Relaxed structures from a DFT study of a Si vacancy near the interface of Si3N4 on Si(001)

They can include metastable forms and reference structures, such as a clean host or a free molecule. Learned potentials proposed many of the starting structures, and made any amorphous part.

A periodic cell (H36N144Si325, charge -2), relaxed in HSE06:
505
Lattice="11.5491 11.5491 0 -11.5491 11.5491 0 0.5542 0.4135 28.1478" pbc="T T T"
H 2.436 7.797 0.034
Si 6.551 8.94 0.05
Si -5.011 8.969 0.049
N -4.683 15.112 0.019
N 6.92 15.102 0.018
N 6.534 10.626 0.093
N -5.046 10.661 0.13
N -0.121 16.567 0.11
N -0.008 4.831 0.193
H 0.34 5.772 0.311
H 0.113 17.541 0.256
N 4.089 15.489 0.471
N -7.466 11.791 0.59
N 4.18 11.787 0.579
Si 9.741 11.972 0.713
N -7.5 15.446 0.686
Si -1.837 12.005 0.812
Si -1.835 20.004 0.948
Si -1.55 4.509 0.996
Si -1.831 8.465 0.988
Si -1.602 16.109 0.995
Si -9.147 11.534 1.123
Si 2.529 15.037 1.158
Si 5.706 15.368 1.213
Si 2.575 11.541 1.258
Si -5.826 15.37 1.282
Si -5.967 11.444 1.427
Si 5.681 11.437 1.405
Si 2.821 19.347 1.37
Si 1.195 2.062 1.454
Si 2.873 7.726 1.458
Si -6.335 7.858 1.577
Si 5.253 7.857 1.619
Si 2.86 3.608 2.036
Si -1.245 2.317 2.057
Si -1.537 13.925 2.222
Si -1.686 6.378 2.379
Si 2.163 17.256 2.356
Si -1.745 17.949 2.384
Si -5.616 5.835 2.511
Si -1.899 10.216 2.496
Si 9.687 10.215 2.452
Si -9.421 9.728 2.601
Si 2.199 9.677 2.626
Si -5.492 13.494 2.6
Si 6.156 13.485 2.571
Si -5.606 17.397 2.589
Si 2.254 5.824 2.729
Si 2.345 13.386 2.725
Si -5.831 9.716 2.944
Si 5.767 9.729 2.954
Si -3.456 13.734 3.743
Si 8.288 13.702 3.708
Si 0.222 17.639 3.712
Si -3.607 6.064 3.76
Si 0.121 9.93 3.793
Si 0.26 13.735 3.795
Si -7.464 13.885 3.825
Si -3.614 17.644 3.814
Si 0.106 21.537 3.842
Si 0.184 6.066 3.866
Si 7.887 9.898 3.947
Si 4.007 17.388 3.887
Si -3.714 9.89 3.959
Si 4.262 13.543 4.044
Si 4.127 5.968 4.113
Si 3.894 9.834 4.248
Si -7.723 9.862 4.203
Si 0.186 3.904 4.92
Si 0.189 0.497 5.053
Si -3.507 4.086 5.1
Si -3.582 15.659 5.137
Si 0.222 15.694 5.112
Si 0.194 19.529 5.125
Si -3.661 7.914 5.229
Si 0.182 7.992 5.177
Si 0.191 11.823 5.201
Si -3.639 11.863 5.233
Si 7.994 11.853 5.244
Si -7.589 7.8 5.298
Si 7.908 7.948 5.261
Si -7.677 11.939 5.279
Si 4.106 15.537 5.295
Si -7.45 15.607 5.411
Si 4.041 7.876 5.452
Si 4.066 11.763 5.511
Si -1.592 4.089 6.479
Si 1.999 4.074 6.496
Si -5.631 11.873 6.541
Si -1.68 15.642 6.526
Si 6.096 15.617 6.529
Si -5.601 7.897 6.569
Si -1.721 7.904 6.575
Si 2.043 7.903 6.646
Si -9.595 11.816 6.605
Si -1.721 11.768 6.608
Si 9.939 11.76 6.566
Si -5.469 15.64 6.615
Si 2.111 15.62 6.555
Si 2.041 19.45 6.605
Si -1.689 19.459 6.568
Si 6.023 7.938 6.676
Si 2.051 11.802 6.687
Si 6.085 11.789 6.685
Si -1.703 2.184 7.886
Si 2.051 2.199 7.936
Si 2.072 5.946 7.937
Si -5.546 5.978 7.928
Si -1.707 5.962 7.919
Si -9.439 9.85 7.928
Si -5.606 9.866 7.879
Si -1.714 13.735 7.925
Si -1.707 17.54 7.938
Si 2.087 17.528 7.945
Si 6.013 5.998 7.991
Si -1.732 9.813 7.96
Si 2.092 9.823 7.992
Si 6.037 9.842 8.027
Si 9.844 9.833 7.95
Si -5.557 13.735 7.979
Si 2.069 13.747 7.987
Si 6.022 13.749 7.975
Si 0.164 2.188 9.324
Si -3.634 5.992 9.292
Si 0.186 5.973 9.325
Si 4.024 5.993 9.276
Si -7.512 9.816 9.275
Si -3.691 9.815 9.288
Si 4.051 9.817 9.315
Si -7.542 13.742 9.268
Si -3.625 13.726 9.315
Si 4.044 13.739 9.286
Si 7.956 13.741 9.305
Si -3.622 17.543 9.333
Si 0.195 17.517 9.33
Si 4.045 17.538 9.265
Si 0.213 21.344 9.327
Si 0.183 9.791 9.359
Si 7.945 9.793 9.373
Si 0.163 13.734 9.35
Si 0.191 0.218 10.612
Si -7.517 11.772 10.574
Si -3.647 11.768 10.604
Si 0.184 11.762 10.636
Si 4.04 11.774 10.6
Si 7.923 11.786 10.617
Si -3.65 4.107 10.7
Si 0.186 4.093 10.725
Si 4.014 4.101 10.667
Si -7.505 7.884 10.674
Si -3.681 7.876 10.698
Si 0.195 7.851 10.74
Si 4.035 7.876 10.697
Si -3.655 15.645 10.714
Si 0.185 15.645 10.739
Si 4.023 15.654 10.669
Si 0.208 19.412 10.728
Si 7.899 7.862 10.757
Si -9.426 11.782 11.944
Si -5.593 11.801 11.914
Si 5.972 11.799 11.926
Si -1.74 11.698 11.968
Si 9.83 11.709 11.969
Si 2.124 11.78 11.96
Si -5.625 15.658 12.038
Si 5.935 15.66 12.034
Si -1.733 4.104 12.076
Si 2.125 4.106 12.084
Si -1.752 7.825 12.079
Si -5.615 7.858 12.086
Si 2.135 7.856 12.117
Si 5.935 7.852 12.104
Si -1.737 15.642 12.088
Si 2.132 15.652 12.086
Si -1.721 19.365 12.105
Si 2.145 19.406 12.101
Si 2.16 2.128 13.343
Si -5.56 9.895 13.267
Si 2.09 9.876 13.331
Si 5.989 9.892 13.279
Si -1.735 13.631 13.27
Si 9.826 13.644 13.263
Si -5.657 13.699 13.311
Si 5.895 13.701 13.311
Si 2.091 21.429 13.313
Si -1.741 9.781 13.352
Si 9.811 9.787 13.352
Si 2.157 13.677 13.351
Si 5.897 17.486 13.548
Si 5.891 5.931 13.56
Si -1.742 5.951 13.572
Si 2.15 5.951 13.595
Si -1.735 17.49 13.587
Si 2.155 17.503 13.586
Si -3.689 13.588 14.532
Si 7.869 13.588 14.52
Si 0.195 2.048 14.588
Si -7.491 10.035 14.56
Si 4.059 10.025 14.579
Si 0.189 13.584 14.592
Si -3.677 9.756 14.672
Si 0.172 9.788 14.712
Si 7.874 9.751 14.677
Si 0.176 21.344 14.7
Si -7.516 13.755 14.788
Si 4.035 13.751 14.788
Si -3.726 5.862 14.911
Si -3.728 17.406 14.919
Si 0.216 5.943 14.974
Si 0.226 17.48 14.974
Si 4.032 5.932 15.113
Si 4.036 17.485 15.099
Si -3.696 11.734 15.922
Si 7.855 11.737 15.914
Si -7.427 8.229 15.958
Si 4.12 8.221 15.984
Si 0.104 11.732 16.018
Si 11.653 11.74 16.005
Si 0.175 3.808 16.096
Si -3.77 7.881 16.14
Si 7.769 7.876 16.148
Si -7.531 11.837 16.118
Si 4.015 11.835 16.126
Si -3.689 15.3 16.09
Si 0.171 15.346 16.098
Si 7.868 15.301 16.073
Si 0.297 7.987 16.247
Si 0.295 19.536 16.226
Si -7.552 15.361 16.573
Si 3.996 15.36 16.566
H -1.926 9.813 17.135
H 9.624 9.809 17.118
Si -1.75 3.158 17.272
Si -1.8 8.321 17.304
Si -1.856 12.23 17.278
Si 9.694 12.234 17.269
Si -1.753 14.702 17.283
Si -1.8 19.866 17.286
Si 2.361 8.673 17.413
Si -5.52 11.704 17.383
Si 6.032 11.707 17.377
Si -9.554 11.791 17.386
Si 1.997 11.781 17.407
Si 2.355 20.227 17.377
Si -5.644 8.531 17.452
Si 5.902 8.529 17.478
Si 6.168 14.767 17.637
Si 1.813 3.316 17.733
Si -5.389 14.766 17.659
Si 1.808 14.849 17.73
N -5.466 10.132 18.166
N 6.092 10.14 18.166
N -9.442 10.243 18.236
N 2.118 10.241 18.269
N 6.277 13.103 18.448
N 1.627 1.642 18.467
N -5.279 13.097 18.46
N 1.631 13.184 18.483
N 2.771 18.974 18.526
N 2.779 7.433 18.575
N -5.904 7.37 18.721
H -5.176 6.666 18.789
N 5.644 7.395 18.776
N -1.745 3.994 18.863
H 6.395 6.722 18.885
H 0.047 7.198 18.897
H -4.728 10.095 18.876
H 6.835 10.106 18.872
N -1.747 15.525 18.881
N 6.646 15.883 18.936
N 1.33 16.055 18.942
H 0.039 18.73 18.858
N 1.345 4.522 18.952
N -4.908 15.869 18.967
Si 4.178 6.824 19.45
N -0.402 9.877 19.435
Si -1.605 11.143 19.392
Si 9.935 11.132 19.378
N 4.014 16.635 19.423
Si 4.174 18.37 19.392
N -0.414 21.415 19.421
N 4.02 5.091 19.46
Si 1.356 18.87 19.511
Si 1.363 7.331 19.558
Si -1.713 8.707 19.616
Si -1.722 20.24 19.596
Si -3.325 4.064 19.659
Si -0.219 4.238 19.749
Si -3.328 15.587 19.679
Si 1.255 10.138 19.801
Si -0.222 15.778 19.767
Si 1.247 21.685 19.766
Si 0.784 1.353 20.028
Si 0.791 12.907 20.049
N 8.758 10.049 20.097
N -2.778 10.067 20.125
N -0.866 12.407 20.216
N 10.676 12.39 20.213
Si -5.142 13.228 20.222
Si 6.406 13.238 20.207
Si -6.183 15.839 20.22
Si 5.367 15.842 20.18
Si 2.472 4.887 20.284
Si 2.469 16.431 20.255
H -1.488 13.182 20.411
H 10.058 13.169 20.407
N 1.634 20.267 20.526
N 0.489 2.907 20.638
N 1.641 8.725 20.576
N -3.728 14.146 20.623
N 7.81 14.175 20.602
N -6.451 14.239 20.716
N 5.095 14.248 20.695
N 0.506 14.461 20.666
N 1.738 6.322 20.835
N -9.949 11.52 20.774
N 1.597 11.526 20.81
N 1.735 17.869 20.792
H -7.523 10.239 20.86
H 3.982 10.234 20.881
N -2.229 7.759 20.99
H -5.387 8.67 21.031
H 6.111 8.688 20.981
N -2.267 19.279 20.957
N -3.157 5.05 21.072
N -3.169 16.568 21.089
N 4.148 7.136 21.235
N 4.15 18.703 21.165
N -0.603 5.051 21.259
N -0.611 16.593 21.275
N -5.562 12.096 21.506
N 5.977 12.105 21.493
Si 2.573 19.252 21.505
H -5.03 5.777 21.593
Si 2.573 7.701 21.563
Si -3.173 9.213 21.607
Si 8.334 9.183 21.563
Si -1.949 6.144 21.682
N -4.901 9.22 21.736
N 6.609 9.221 21.688
N -5.783 16.624 21.708
N 5.778 16.643 21.653
H -5.046 17.313 21.664
Si -1.974 17.674 21.679
N 3.078 4.352 21.834
N 3.087 15.916 21.805
N -7.55 10.372 21.871
N 3.982 10.385 21.889
Si -0.315 3.47 22.025
Si -3.253 15.114 22.004
Si 8.294 15.14 21.978
Si 4.876 13.333 22.149
Si -0.305 15.016 22.053
Si -8.902 11.436 22.203
Si 2.65 11.463 22.238
Si -6.672 13.316 22.165
Si 4.281 17.241 22.204
N -1.781 2.756 22.349
Si 4.268 5.661 22.28
Si -5.842 10.558 22.296
Si 5.694 10.561 22.281
N -8.387 13.087 22.359
N 3.163 13.116 22.356
N -1.768 14.301 22.386
H 0.007 20.216 22.446
H 0.081 8.695 22.524
H 10.908 11.557 22.692
Si 2.489 3.069 22.839
H -0.525 11.56 22.828
Si 2.501 14.649 22.833
N -0.281 19.439 23.028
N -0.224 7.914 23.091
N 2.396 19.56 23.096
N 0.804 3.038 23.194
N 2.408 8.037 23.153
N -2.558 9.53 23.236
N 8.925 9.484 23.195
N 0.82 14.578 23.224
N -2.273 6.411 23.407
N -2.338 17.941 23.401
N -9.513 10.749 23.727
N 10.808 11.47 23.7
N -3.557 15.328 23.715
N 7.99 15.342 23.686
Si -1.724 8.069 23.845
N 2.094 10.823 23.81
N -0.656 11.524 23.836
N 8.186 12.46 23.818
N -6.114 13.55 23.816
N 5.428 13.559 23.806
Si -1.78 19.584 23.802
N -3.327 12.476 23.877
Si -2.44 13.944 23.915
Si 9.08 13.925 23.866
N 4.228 17.48 23.91
Si 1.081 18.915 23.905
N 4.203 5.852 24.005
Si 1.117 7.386 23.998
N -5.501 10.796 24.009
N 6.035 10.785 23.995
Si 9.167 11.028 24.129
N 1.363 17.285 24.098
N 1.37 5.755 24.228
Si -2.317 11.068 24.203
H 4.41 7.873 24.313
Si 2.658 9.232 24.336
H 4.409 19.452 24.268
Si 2.633 20.744 24.286
N 3.062 3.445 24.386
Si 6.564 12.398 24.43
N 3.089 15.059 24.369
Si -3.153 5.309 24.467
Si -4.967 12.404 24.456
Si -3.193 16.849 24.497
H 0.623 16.776 24.573
H 0.609 5.247 24.679
N -7.277 8.82 24.683
N 4.285 8.79 24.728
Si 2.843 16.73 24.75
Si 0.701 22.975 24.653
Si 0.403 2.671 24.8
Si 2.816 5.091 24.846
Si 0.808 11.538 24.79
N -4.497 6.28 24.887
Si 0.447 14.285 24.853
N -1.302 2.461 25.033
Si 5.503 17.177 25.017
N -4.563 17.767 24.96
Si 5.455 5.523 25.136
N -1.261 14.068 25.074
Si -7.109 14.257 25.086
Si 4.47 14.325 25.069
Si -6.001 9.742 25.299
Si 5.546 9.742 25.301
N 1.366 19.926 25.286
N 1.253 1.345 25.355
N 1.403 8.434 25.356
N 1.309 13.03 25.546
N -1.519 19.871 25.52
N -1.454 8.403 25.569
N 8.737 10.769 25.795
N 5.241 15.674 25.78
N 0.389 3.985 25.898
N -2.752 10.831 25.872
N -6.343 15.559 25.891
N 0.412 15.616 25.927
N -2.406 4.877 25.978
N -2.419 16.442 26.013
N 0.202 22.18 26.034
Si -1.264 3.664 26.222
N 0.354 10.72 26.163
N -4.993 12.54 26.195
N 6.567 12.537 26.164
Si 0.047 20.506 26.197
N -4.565 8.825 26.284
N 6.931 8.784 26.299
Si 0.109 9.047 26.282
Si 8.77 9.169 26.332
N -7.677 13.143 26.257
N 3.934 13.268 26.318
Si -1.237 15.272 26.261
Si -4.758 7.058 26.446
Si -2.737 9.222 26.377
Si 6.711 7.013 26.51
N 4.736 10.572 26.521
N 2.834 16.871 26.488
N 2.812 5.071 26.607
N -6.769 10.515 26.574
N 5.211 18.051 26.563
N 5.161 6.376 26.683
Si -9.321 12.985 26.769
H -7.573 10.035 26.953
H 4.032 10.033 27.004
Si 7.99 11.894 26.99
Si -6.525 12.133 27.023
Si 5.046 12.169 27.006
Si 2.323 13.264 26.961
Si -3.564 11.937 27.052
Si 4.465 16.595 27.073
Si 1.412 4.292 27.229
Si 4.422 4.895 27.231
Si 1.44 16.113 27.178
H -1.381 3.208 27.604
H -1.312 14.788 27.638
Si -2.891 5.091 27.666
N -3.706 6.582 27.668
Si -2.942 16.645 27.688
N -3.758 18.13 27.725
Si 0.415 22.5 27.721
N 1.731 2.719 27.835
Si 0.453 11.085 27.844
N -9.475 11.56 27.777
N 9.053 12.814 27.823
N -2.518 12.863 27.916
N 8.829 8.994 28.045
N 0.043 9.268 28.038
N 2.048 11.891 28.023
N 2.098 14.733 27.958
N 0.022 20.711 27.952
H -3.169 7.328 28.096
N -2.723 9.025 28.087
H 7.792 14.543 28.101
H -3.804 14.555 28.121
H -3.171 18.878 28.078
H 3.014 19.901 28.078
